Relaxed structures from a DFT study of these cases:
- a 2-atom W cluster on bare α-Al2O3(0001)
- a single W adatom on bare α-Al2O3(0001)
- a 3-atom W cluster on bare α-Al2O3(0001)
- a 4-atom W cluster on bare α-Al2O3(0001)
- a 5-atom W cluster on bare α-Al2O3(0001)
- a 6-atom W cluster on bare α-Al2O3(0001)

They can include metastable forms and reference structures, such as a clean host or a free molecule. Learned potentials proposed many of the starting structures, and made any amorphous part.

A slab (Al56O84W3, net moment 2 μB), relaxed in r2SCAN+rVV10 with the first 35 atoms held:
143
Lattice="12.5758 0 0 -6.2879 10.891 0 0 0 25.3" pbc="T T F"
Al 0.001 0 2
Al 8.085 1.556 2
Al 3.594 3.112 2
Al -0.897 4.668 2
Al 7.187 6.224 2
Al 2.696 7.78 2
Al -1.796 9.336 2
O 11.002 0.59 2.137
O 1.299 1.069 2.137
O 3.871 1.453 2.137
O 6.511 2.146 2.137
O 9.383 2.625 2.137
O -0.621 3.009 2.137
O 2.019 3.702 2.137
O 4.892 4.181 2.137
O 7.464 4.565 2.137
O -2.472 5.258 2.137
O 0.401 5.737 2.137
O 2.972 6.121 2.137
O 5.612 6.814 2.137
O -4.091 7.293 2.137
O -1.519 7.677 2.137
O 1.121 8.369 2.137
O 3.994 8.848 2.137
O 6.565 9.233 2.137
O -3.37 9.925 2.137
O -0.498 10.404 2.137
O 2.074 10.789 2.137
Al 5.39 1.038 3.002
Al 0.899 2.593 3.002
Al 8.984 4.149 3.002
Al 4.492 5.705 3.002
Al 0.001 7.261 3.002
Al -4.49 8.817 3.002
Al 3.594 10.373 3.002
Al 2.696 0.521 3.288
Al 10.787 2.07 3.278
Al 6.283 3.631 3.282
Al 1.797 5.184 3.284
Al -2.689 6.746 3.287
Al 5.388 8.304 3.28
Al 0.897 9.848 3.274
O 4.269 0.061 4.274
O 6.782 0.559 4.257
O 9.6 0.948 4.266
O -0.214 1.621 4.278
O 2.295 2.12 4.276
O 5.105 2.492 4.281
O 7.875 3.182 4.28
O 10.384 3.68 4.289
O 0.613 4.041 4.275
O 3.394 4.726 4.281
O 5.928 5.223 4.312
O 8.679 5.596 4.311
O -1.125 6.274 4.295
O 1.403 6.771 4.27
O 4.223 7.145 4.278
O 6.966 7.861 4.281
O -3.098 8.333 4.283
O -0.294 8.698 4.269
O 2.489 9.392 4.265
O 4.999 9.902 4.284
O -4.78 10.27 4.29
Al 8.072 1.546 5.105
Al 0.005 0.015 5.193
Al 3.587 3.107 5.183
Al -0.874 4.654 5.2
Al 7.185 6.289 5.179
Al 2.706 7.763 5.15
Al -1.804 9.327 5.169
Al 9.002 4.146 5.535
Al 5.359 1.046 5.609
Al 0.906 2.59 5.593
Al 4.503 5.689 5.598
Al -0.018 7.237 5.604
Al -4.493 8.837 5.606
Al 3.628 10.358 5.599
O 8.359 0.114 6.371
O 3.85 1.675 6.448
O 1.309 8.247 6.412
O -0.688 10.276 6.404
O 11.18 0.492 6.472
O 1.108 0.978 6.495
O 6.702 2.031 6.455
O 9.199 2.55 6.502
O -0.605 3.212 6.48
O 2.191 3.596 6.482
O 4.724 4.078 6.487
O -2.33 5.135 6.527
O 0.204 5.618 6.467
O 2.986 6.32 6.468
O 5.821 6.659 6.499
O 8.292 7.192 6.482
O -1.504 7.902 6.499
O 3.815 8.726 6.455
O 6.559 9.441 6.497
O -3.198 9.818 6.484
O 7.603 4.628 6.691
Al 0.904 9.832 7.223
Al 2.713 0.526 7.501
Al 10.793 2.071 7.483
Al 6.235 3.563 7.536
Al 1.787 5.193 7.482
Al -2.666 6.784 7.541
Al 5.37 8.326 7.514
Al 8.064 1.489 7.621
Al 2.697 7.779 7.724
Al 3.597 3.087 7.769
Al -0.897 4.692 7.808
Al 7.194 6.241 7.819
Al -1.773 9.387 7.768
Al 6.253 10.885 7.787
Al 8.921 4.163 8.26
O 6.86 0.368 8.454
O 2.308 9.38 8.5
O 4.135 0.02 8.586
O 9.547 1.069 8.579
O 2.461 2.006 8.64
O 5.111 2.633 8.601
O 10.505 3.557 8.58
O 0.62 4.253 8.647
O 3.195 4.632 8.62
O 8.73 5.83 8.642
O -1.238 6.248 8.642
O 1.557 6.703 8.583
O 4.205 7.356 8.624
O 6.786 7.774 8.649
O 5.105 9.803 8.649
O -4.783 10.485 8.639
O -0.427 1.526 8.652
O 6.074 5.089 8.656
O -2.892 8.275 8.651
O -0.199 8.947 8.651
Al 0.885 2.59 8.777
O 7.762 2.919 8.771
Al 4.494 5.694 8.79
Al -4.479 8.836 8.814
Al 0.041 7.272 9.148
Al 5.335 1.063 9.337
Al 3.592 10.362 9.272
W 0.997 10.093 10.169
W 8.271 1.447 10.484
W 6.401 0.728 11.697

A slab (Al56O84W3, net moment 2 μB), relaxed in r2SCAN+rVV10 with the first 35 atoms held:
143
Lattice="12.5758 0 0 -6.2879 10.891 0 0 0 25.3" pbc="T T F"
Al 0.001 0 2
Al 8.085 1.556 2
Al 3.594 3.112 2
Al -0.897 4.668 2
Al 7.187 6.224 2
Al 2.696 7.78 2
Al -1.796 9.336 2
O 11.002 0.59 2.137
O 1.299 1.069 2.137
O 3.871 1.453 2.137
O 6.511 2.146 2.137
O 9.383 2.625 2.137
O -0.621 3.009 2.137
O 2.019 3.702 2.137
O 4.892 4.181 2.137
O 7.464 4.565 2.137
O -2.472 5.258 2.137
O 0.401 5.737 2.137
O 2.972 6.121 2.137
O 5.612 6.814 2.137
O -4.091 7.293 2.137
O -1.519 7.677 2.137
O 1.121 8.369 2.137
O 3.994 8.848 2.137
O 6.565 9.233 2.137
O -3.37 9.925 2.137
O -0.498 10.404 2.137
O 2.074 10.789 2.137
Al 5.39 1.038 3.002
Al 0.899 2.593 3.002
Al 8.984 4.149 3.002
Al 4.492 5.705 3.002
Al 0.001 7.261 3.002
Al -4.49 8.817 3.002
Al 3.594 10.373 3.002
Al 2.696 0.516 3.28
Al 10.777 2.072 3.286
Al 6.292 3.633 3.282
Al 1.796 5.183 3.271
Al -2.699 6.745 3.285
Al 5.397 8.297 3.282
Al 0.897 9.86 3.286
O 4.277 0.064 4.281
O 6.792 0.561 4.286
O 9.584 0.927 4.291
O -0.22 1.617 4.291
O 2.291 2.111 4.252
O 5.107 2.484 4.262
O 7.871 3.178 4.284
O 10.378 3.666 4.279
O 0.599 4.054 4.279
O 3.377 4.738 4.256
O 5.902 5.233 4.278
O 8.699 5.602 4.284
O -1.112 6.283 4.282
O 1.398 6.8 4.286
O 4.22 7.16 4.269
O 6.983 7.846 4.278
O -3.074 8.342 4.294
O -0.286 8.711 4.292
O 2.461 9.385 4.308
O 4.986 9.891 4.287
O -4.778 10.264 4.282
Al 3.593 3.108 5.094
Al 8.074 1.563 5.191
Al -0.923 4.652 5.176
Al 7.196 6.234 5.189
Al 2.734 7.765 5.165
Al -1.792 9.357 5.201
Al 6.287 10.878 5.184
Al -0.018 7.27 5.521
Al 5.393 1.041 5.619
Al 0.879 2.572 5.6
Al 8.972 4.153 5.595
Al 4.529 5.707 5.6
Al -4.486 8.814 5.594
Al 3.58 10.378 5.602
O 3.837 1.667 6.435
O 2.2 3.587 6.385
O 4.715 4.059 6.412
O 2.971 6.356 6.405
O 8.355 0.101 6.505
O 11.174 0.483 6.479
O 1.127 0.966 6.473
O 6.686 2.053 6.477
O 9.199 2.541 6.498
O -0.604 3.25 6.487
O 7.468 4.777 6.492
O -2.296 5.14 6.479
O 0.229 5.672 6.478
O 5.809 6.717 6.459
O 8.312 7.201 6.488
O -1.469 7.865 6.521
O 3.778 8.745 6.485
O 6.579 9.44 6.489
O -3.189 9.814 6.49
O -0.687 10.307 6.473
O 1.188 8.171 6.645
Al 1.829 5.174 7.249
Al 2.7 0.526 7.462
Al 10.791 2.081 7.493
Al 6.262 3.649 7.492
Al -2.697 6.744 7.51
Al 5.395 8.278 7.499
Al 3.595 3.112 7.595
Al 0.869 9.906 7.558
Al 0.008 0.025 7.763
Al 8.056 1.574 7.779
Al -0.878 4.659 7.778
Al 7.157 6.219 7.782
Al 2.744 7.756 7.804
Al -1.793 9.398 7.811
Al 0.043 7.32 8.271
O 3.224 4.71 8.391
O 4.103 0.061 8.613
O 9.594 1.153 8.633
O -0.386 1.55 8.597
O 5.034 2.695 8.605
O 7.663 3.101 8.643
O 0.728 4.235 8.623
O 6.005 5.126 8.623
O 8.703 5.809 8.637
O -1.238 6.212 8.576
O 4.249 7.303 8.612
O 6.797 7.758 8.641
O -2.916 8.253 8.629
O 2.307 9.296 8.646
O 5.168 9.79 8.619
O -4.753 10.511 8.636
O 6.926 0.498 8.658
O 2.447 2.114 8.671
O -1.999 3.573 8.658
O 1.595 6.587 8.669
O -0.285 8.954 8.655
Al 8.985 4.15 8.774
Al -4.49 8.841 8.778
Al 3.594 10.384 8.789
Al 5.391 1.075 9.178
Al 4.484 5.689 9.229
Al 0.784 2.558 9.344
W 2.07 4.895 10.213
W 3.247 2.78 10.504
W 1.476 3.143 11.815

A slab (Al56O84W3), relaxed in r2SCAN+rVV10 with the first 35 atoms held:
143
Lattice="12.5758 0 0 -6.2879 10.891 0 0 0 25.3" pbc="T T F"
Al 0.001 0 2
Al 8.085 1.556 2
Al 3.594 3.112 2
Al -0.897 4.668 2
Al 7.187 6.224 2
Al 2.696 7.78 2
Al -1.796 9.336 2
O 11.002 0.59 2.137
O 1.299 1.069 2.137
O 3.871 1.453 2.137
O 6.511 2.146 2.137
O 9.383 2.625 2.137
O -0.621 3.009 2.137
O 2.019 3.702 2.137
O 4.892 4.181 2.137
O 7.464 4.565 2.137
O -2.472 5.258 2.137
O 0.401 5.737 2.137
O 2.972 6.121 2.137
O 5.612 6.814 2.137
O -4.091 7.293 2.137
O -1.519 7.677 2.137
O 1.121 8.369 2.137
O 3.994 8.848 2.137
O 6.565 9.233 2.137
O -3.37 9.925 2.137
O -0.498 10.404 2.137
O 2.074 10.789 2.137
Al 5.39 1.038 3.002
Al 0.899 2.593 3.002
Al 8.984 4.149 3.002
Al 4.492 5.705 3.002
Al 0.001 7.261 3.002
Al -4.49 8.817 3.002
Al 3.594 10.373 3.002
Al 2.695 0.517 3.28
Al 10.781 2.073 3.287
Al 6.291 3.631 3.28
Al 1.796 5.188 3.28
Al -2.694 6.742 3.28
Al 5.389 8.299 3.287
Al 0.9 9.856 3.287
O 4.276 0.062 4.28
O 6.795 0.562 4.287
O 9.595 0.935 4.294
O -0.215 1.615 4.287
O 2.296 2.112 4.268
O 5.109 2.488 4.268
O 7.873 3.174 4.282
O 10.378 3.672 4.275
O 0.612 4.046 4.28
O 3.377 4.736 4.268
O 5.894 5.227 4.28
O 8.695 5.605 4.277
O -1.116 6.284 4.277
O 1.4 6.787 4.281
O 4.202 7.16 4.287
O 6.975 7.847 4.276
O -3.086 8.339 4.277
O -0.284 8.708 4.276
O 2.479 9.398 4.293
O 4.996 9.895 4.294
O -4.78 10.265 4.282
Al 3.594 3.111 5.109
Al 8.085 1.561 5.189
Al -0.902 4.663 5.167
Al 7.185 6.23 5.167
Al 2.691 7.777 5.189
Al -1.789 9.334 5.166
Al -6.283 10.889 5.189
Al 5.401 1.027 5.61
Al 0.884 2.59 5.61
Al 8.99 4.149 5.572
Al 4.495 5.72 5.609
Al -0.002 7.267 5.572
Al -4.494 8.811 5.572
Al 3.594 10.373 5.596
O 3.871 1.673 6.446
O -0.636 3.229 6.449
O 2.208 3.591 6.445
O 4.703 4.072 6.446
O 8.367 0.108 6.495
O 11.182 0.481 6.496
O 1.133 0.966 6.473
O 6.683 2.054 6.474
O 9.187 2.551 6.51
O 7.485 4.772 6.464
O -2.307 5.144 6.477
O 0.21 5.652 6.463
O 2.965 6.317 6.473
O 5.809 6.714 6.451
O 8.304 7.206 6.478
O -1.503 7.877 6.477
O 1.284 8.238 6.509
O 3.809 8.748 6.495
O 6.6 9.439 6.51
O -3.201 9.803 6.463
O -0.681 10.283 6.45
Al 2.719 0.496 7.404
Al 6.297 3.66 7.405
Al 1.766 5.179 7.408
Al 10.798 2.08 7.498
Al -2.694 6.742 7.474
Al 5.386 8.282 7.496
Al 0.887 9.866 7.496
Al 3.592 3.114 7.621
Al -0.895 4.648 7.745
Al 7.169 6.23 7.745
Al -1.781 9.347 7.744
Al 0.019 0.041 7.789
Al 8.044 1.551 7.787
Al 2.72 7.746 7.787
O 4.105 0 8.551
O 6.901 0.459 8.619
O 9.592 1.144 8.633
O -0.351 1.577 8.62
O 2.505 1.997 8.619
O 5.101 2.722 8.619
O -2.014 3.563 8.637
O 0.641 4.226 8.551
O 3.172 4.619 8.616
O 6.037 5.108 8.556
O 8.695 5.807 8.608
O -1.292 6.183 8.607
O 4.237 7.301 8.619
O 6.787 7.742 8.637
O -2.911 8.237 8.607
O -0.282 8.923 8.637
O 2.3 9.291 8.633
O 5.179 9.793 8.634
O 7.646 3.09 8.659
Al 8.978 4.145 8.688
O 1.584 6.635 8.659
Al 0.005 7.259 8.691
Al -4.492 8.822 8.687
Al 3.595 10.373 8.749
O -4.737 10.503 8.658
Al 4.576 5.724 9.245
Al 5.368 0.945 9.258
Al 0.847 2.659 9.253
W 2.974 1.892 10.622
W 4.965 3.167 10.617
W 2.888 4.26 10.627

A slab (Al56O84W3), relaxed in r2SCAN+rVV10 with the first 35 atoms held:
143
Lattice="12.5758 0 0 -6.2879 10.891 0 0 0 25.3" pbc="T T F"
Al 0.001 0 2
Al 8.085 1.556 2
Al 3.594 3.112 2
Al -0.897 4.668 2
Al 7.187 6.224 2
Al 2.696 7.78 2
Al -1.796 9.336 2
O 11.002 0.59 2.137
O 1.299 1.069 2.137
O 3.871 1.453 2.137
O 6.511 2.146 2.137
O 9.383 2.625 2.137
O -0.621 3.009 2.137
O 2.019 3.702 2.137
O 4.892 4.181 2.137
O 7.464 4.565 2.137
O -2.472 5.258 2.137
O 0.401 5.737 2.137
O 2.972 6.121 2.137
O 5.612 6.814 2.137
O -4.091 7.293 2.137
O -1.519 7.677 2.137
O 1.121 8.369 2.137
O 3.994 8.848 2.137
O 6.565 9.233 2.137
O -3.37 9.925 2.137
O -0.498 10.404 2.137
O 2.074 10.789 2.137
Al 5.39 1.038 3.002
Al 0.899 2.593 3.002
Al 8.984 4.149 3.002
Al 4.492 5.705 3.002
Al 0.001 7.261 3.002
Al -4.49 8.817 3.002
Al 3.594 10.373 3.002
Al 2.693 0.519 3.284
Al 10.782 2.068 3.282
Al 6.282 3.629 3.281
Al 1.8 5.188 3.285
Al -2.689 6.748 3.274
Al 5.389 8.303 3.285
Al 0.899 9.851 3.282
O 4.274 0.067 4.273
O 6.787 0.56 4.276
O 9.586 0.953 4.298
O -0.214 1.618 4.282
O 2.303 2.117 4.286
O 5.102 2.492 4.284
O 7.87 3.169 4.289
O 10.387 3.673 4.277
O 0.623 4.039 4.274
O 3.388 4.728 4.289
O 5.912 5.219 4.303
O 8.683 5.592 4.278
O -1.118 6.269 4.281
O 1.407 6.78 4.284
O 4.211 7.152 4.291
O 6.965 7.85 4.274
O -3.096 8.339 4.267
O -0.283 8.711 4.265
O 2.487 9.405 4.278
O 4.988 9.907 4.275
O -4.78 10.273 4.283
Al -1.796 9.339 5.149
Al 12.569 0.001 5.186
Al 8.057 1.538 5.196
Al 3.594 3.109 5.19
Al -0.864 4.651 5.173
Al 7.18 6.257 5.171
Al 2.703 7.789 5.19
Al 8.982 4.136 5.486
Al 5.377 1.034 5.591
Al 0.911 2.582 5.594
Al 4.489 5.701 5.599
Al 0.026 7.26 5.604
Al -4.502 8.843 5.612
Al 3.597 10.376 5.593
O 8.297 7.172 6.428
O -1.524 7.893 6.397
O 1.321 8.268 6.445
O 8.372 0.121 6.487
O 11.171 0.487 6.489
O 1.119 0.968 6.489
O 3.876 1.654 6.491
O 6.677 2.022 6.477
O 9.198 2.612 6.543
O -0.599 3.215 6.471
O 2.191 3.591 6.495
O 4.717 4.084 6.5
O -2.35 5.119 6.478
O 0.191 5.622 6.469
O 2.98 6.324 6.497
O 5.811 6.683 6.484
O 3.817 8.761 6.491
O 6.551 9.452 6.455
O -3.179 9.803 6.467
O -0.684 10.306 6.458
O 7.58 4.728 6.594
Al -2.675 6.772 7.256
Al 2.686 0.479 7.501
Al 10.809 2.067 7.515
Al 6.267 3.604 7.537
Al 1.774 5.214 7.515
Al 5.411 8.312 7.499
Al 0.881 9.819 7.476
Al -1.789 9.322 7.723
Al 8.056 1.523 7.806
Al 3.574 3.107 7.77
Al -0.877 4.676 7.775
Al 7.187 6.278 7.795
Al 2.659 7.77 7.78
Al -6.26 10.863 7.774
Al 8.952 4.094 8.126
O -2.972 8.174 8.545
O -0.285 8.868 8.541
O 6.935 0.416 8.638
O 9.604 1.13 8.623
O -0.386 1.51 8.639
O 2.472 1.987 8.642
O 7.669 3.064 8.618
O -2.038 3.586 8.575
O 3.186 4.639 8.641
O 6.071 5.135 8.634
O 8.76 5.78 8.63
O -1.312 6.258 8.55
O 1.498 6.695 8.625
O 4.211 7.367 8.626
O 6.841 7.805 8.608
O 2.285 9.305 8.632
O 5.175 9.782 8.645
O -4.753 10.427 8.621
O -2.203 10.816 8.635
O 5.088 2.676 8.652
O 0.616 4.251 8.654
Al 5.365 1.014 8.801
Al 0.902 2.589 8.785
Al 4.487 5.708 8.777
Al 3.595 10.363 8.753
Al -0.023 7.303 9.242
Al -4.518 8.858 9.311
W -2.79 6.898 10.189
W -1.144 7.547 11.747
W -3.365 8.318 11.844

A slab (Al56O84W3), relaxed in r2SCAN+rVV10 with the first 35 atoms held:
143
Lattice="12.5758 0 0 -6.2879 10.891 0 0 0 25.3" pbc="T T F"
Al 0.001 0 2
Al 8.085 1.556 2
Al 3.594 3.112 2
Al -0.897 4.668 2
Al 7.187 6.224 2
Al 2.696 7.78 2
Al -1.796 9.336 2
O 11.002 0.59 2.137
O 1.299 1.069 2.137
O 3.871 1.453 2.137
O 6.511 2.146 2.137
O 9.383 2.625 2.137
O -0.621 3.009 2.137
O 2.019 3.702 2.137
O 4.892 4.181 2.137
O 7.464 4.565 2.137
O -2.472 5.258 2.137
O 0.401 5.737 2.137
O 2.972 6.121 2.137
O 5.612 6.814 2.137
O -4.091 7.293 2.137
O -1.519 7.677 2.137
O 1.121 8.369 2.137
O 3.994 8.848 2.137
O 6.565 9.233 2.137
O -3.37 9.925 2.137
O -0.498 10.404 2.137
O 2.074 10.789 2.137
Al 5.39 1.038 3.002
Al 0.899 2.593 3.002
Al 8.984 4.149 3.002
Al 4.492 5.705 3.002
Al 0.001 7.261 3.002
Al -4.49 8.817 3.002
Al 3.594 10.373 3.002
Al 2.699 0.511 3.285
Al 10.779 2.072 3.286
Al 6.289 3.634 3.274
Al 1.799 5.193 3.281
Al -2.69 6.748 3.288
Al 5.388 8.298 3.288
Al 0.895 9.85 3.288
O 4.275 0.057 4.278
O 6.79 0.549 4.271
O 9.595 0.951 4.299
O -0.208 1.613 4.293
O 2.294 2.12 4.267
O 5.115 2.486 4.251
O 7.891 3.172 4.279
O 10.401 3.67 4.302
O 0.609 4.042 4.283
O 3.369 4.727 4.263
O 5.909 5.235 4.28
O 8.7 5.602 4.282
O -1.122 6.276 4.291
O 1.396 6.782 4.279
O 4.202 7.155 4.289
O 6.97 7.86 4.28
O -3.094 8.348 4.283
O -0.29 8.703 4.278
O 2.479 9.402 4.288
O 4.987 9.897 4.282
O -4.785 10.292 4.306
Al 3.615 3.102 5.105
Al 8.066 1.536 5.174
Al -0.877 4.678 5.212
Al 7.191 6.257 5.18
Al 2.68 7.778 5.191
Al -1.791 9.328 5.193
Al 6.259 10.88 5.195
Al 0.909 2.598 5.527
Al 9.001 4.153 5.521
Al 5.386 1.004 5.613
Al 4.483 5.734 5.61
Al -0.004 7.267 5.604
Al -4.482 8.838 5.607
Al 3.584 10.364 5.608
O 3.862 1.673 6.415
O 6.715 2.036 6.406
O 4.7 4.075 6.381
O 8.369 0.126 6.483
O 11.175 0.476 6.481
O -0.551 3.186 6.522
O 2.175 3.588 6.491
O 7.506 4.747 6.479
O -2.327 5.112 6.522
O 0.204 5.64 6.485
O 2.96 6.317 6.47
O 5.816 6.687 6.479
O 8.296 7.208 6.473
O -1.52 7.88 6.485
O 1.294 8.253 6.492
O 3.813 8.74 6.481
O 6.579 9.465 6.496
O -3.188 9.832 6.496
O -0.678 10.278 6.459
O 1.141 1.079 6.59
O 9.186 2.625 6.592
Al 6.267 3.617 7.278
Al 2.774 0.519 7.538
Al 1.823 5.2 7.512
Al -2.7 6.768 7.506
Al 5.371 8.263 7.512
Al 0.879 9.86 7.509
Al 10.78 2.045 7.554
Al 3.632 3.123 7.619
Al 8.016 1.521 7.802
Al -0.866 4.67 7.829
Al 7.155 6.22 7.788
Al 2.719 7.756 7.777
Al -1.775 9.372 7.792
Al 6.286 10.862 7.805
Al 0.902 2.547 8.269
Al 9.006 4.119 8.28
O 5.177 2.62 8.415
O 4.158 0.016 8.639
O 6.888 0.445 8.619
O 9.565 1.121 8.641
O -0.399 1.5 8.634
O 2.531 2.07 8.636
O 7.628 3.112 8.634
O -2.004 3.55 8.623
O 0.679 4.218 8.598
O 6.004 5.047 8.602
O 8.694 5.778 8.576
O -1.287 6.202 8.639
O 4.23 7.3 8.601
O 6.792 7.744 8.65
O -2.91 8.244 8.64
O -0.27 8.905 8.646
O 2.297 9.292 8.63
O 5.151 9.763 8.647
O -4.744 10.476 8.644
O 3.286 4.594 8.652
O 1.59 6.655 8.652
Al 0.017 7.256 8.822
Al -4.485 8.816 8.83
Al 3.582 10.362 8.846
Al 5.396 1.053 9.332
Al 4.491 5.781 9.415
W 6 3.594 10.243
W 3.699 3.35 10.49
W 4.731 4.848 11.855

A slab (Al56O84W3), relaxed in r2SCAN+rVV10 with the first 35 atoms held:
143
Lattice="12.5758 0 0 -6.2879 10.891 0 0 0 25.3" pbc="T T F"
Al 0.001 0 2
Al 8.085 1.556 2
Al 3.594 3.112 2
Al -0.897 4.668 2
Al 7.187 6.224 2
Al 2.696 7.78 2
Al -1.796 9.336 2
O 11.002 0.59 2.137
O 1.299 1.069 2.137
O 3.871 1.453 2.137
O 6.511 2.146 2.137
O 9.383 2.625 2.137
O -0.621 3.009 2.137
O 2.019 3.702 2.137
O 4.892 4.181 2.137
O 7.464 4.565 2.137
O -2.472 5.258 2.137
O 0.401 5.737 2.137
O 2.972 6.121 2.137
O 5.612 6.814 2.137
O -4.091 7.293 2.137
O -1.519 7.677 2.137
O 1.121 8.369 2.137
O 3.994 8.848 2.137
O 6.565 9.233 2.137
O -3.37 9.925 2.137
O -0.498 10.404 2.137
O 2.074 10.789 2.137
Al 5.39 1.038 3.002
Al 0.899 2.593 3.002
Al 8.984 4.149 3.002
Al 4.492 5.705 3.002
Al 0.001 7.261 3.002
Al -4.49 8.817 3.002
Al 3.594 10.373 3.002
Al 2.688 0.52 3.276
Al 10.782 2.076 3.284
Al 6.294 3.636 3.284
Al 1.795 5.189 3.287
Al -2.698 6.738 3.287
Al 5.392 8.296 3.287
Al 0.904 9.85 3.283
O 4.292 0.055 4.279
O 6.796 0.564 4.29
O 9.598 0.93 4.277
O -0.215 1.623 4.266
O 2.318 2.12 4.282
O 5.101 2.491 4.278
O 7.857 3.157 4.299
O 10.375 3.674 4.279
O 0.613 4.052 4.284
O 3.378 4.743 4.275
O 5.893 5.228 4.282
O 8.691 5.59 4.276
O -1.112 6.294 4.291
O 1.399 6.793 4.29
O 4.203 7.159 4.287
O 6.969 7.838 4.283
O -3.093 8.329 4.275
O -0.288 8.734 4.304
O 2.479 9.396 4.285
O 4.992 9.891 4.273
O -4.773 10.264 4.267
Al 6.286 10.889 5.148
Al 8.116 1.541 5.196
Al 3.592 3.15 5.172
Al -0.909 4.669 5.189
Al 7.19 6.217 5.186
Al 2.698 7.782 5.19
Al -1.823 9.312 5.17
Al 5.403 1.043 5.487
Al 0.887 2.616 5.605
Al 8.979 4.15 5.595
Al 4.495 5.721 5.596
Al 0.006 7.261 5.602
Al -4.508 8.794 5.614
Al 3.604 10.363 5.593
O 1.114 0.957 6.397
O -0.633 3.233 6.446
O -3.171 9.822 6.429
O 8.386 0.103 6.478
O 11.18 0.478 6.458
O 3.93 1.628 6.479
O 6.614 1.992 6.544
O 9.185 2.522 6.487
O 2.224 3.577 6.469
O 4.703 4.096 6.472
O 7.469 4.763 6.49
O -2.308 5.149 6.491
O 0.221 5.642 6.498
O 2.981 6.325 6.496
O 5.791 6.708 6.489
O 8.303 7.171 6.455
O -1.505 7.915 6.485
O 1.293 8.267 6.501
O 3.818 8.753 6.492
O 6.575 9.46 6.468
O -0.696 10.426 6.598
Al 2.661 0.522 7.257
Al 10.82 2.076 7.475
Al 6.281 3.659 7.516
Al 1.785 5.152 7.515
Al -2.716 6.753 7.5
Al 5.43 8.309 7.502
Al 0.934 9.848 7.539
Al 0.009 0.012 7.723
Al 8.128 1.547 7.807
Al 3.577 3.125 7.776
Al -0.871 4.641 7.781
Al 7.198 6.261 7.774
Al 2.71 7.765 7.771
Al -1.843 9.309 7.797
Al 5.455 1.037 8.123
O -0.35 1.542 8.54
O -4.692 10.455 8.546
O 4.09 0.029 8.632
O 6.987 0.442 8.618
O 9.648 1.13 8.639
O 2.425 1.959 8.551
O 5.101 2.664 8.575
O 7.696 3.085 8.624
O -2.013 3.55 8.633
O 0.641 4.173 8.627
O 6.073 5.134 8.64
O 8.704 5.813 8.646
O -1.296 6.186 8.627
O 1.577 6.662 8.642
O 4.231 7.37 8.643
O 6.822 7.783 8.621
O -2.991 8.245 8.609
O -0.295 8.913 8.635
O 5.21 9.798 8.636
O 3.199 4.631 8.655
O 2.327 9.291 8.653
Al 8.992 4.155 8.754
Al 4.495 5.71 8.786
Al 0.001 7.255 8.781
Al 3.628 10.363 8.801
Al 0.875 2.55 9.242
Al -4.512 8.771 9.314
W 2.605 0.359 10.189
W 1.209 1.448 11.743
W -4.631 10.027 11.834
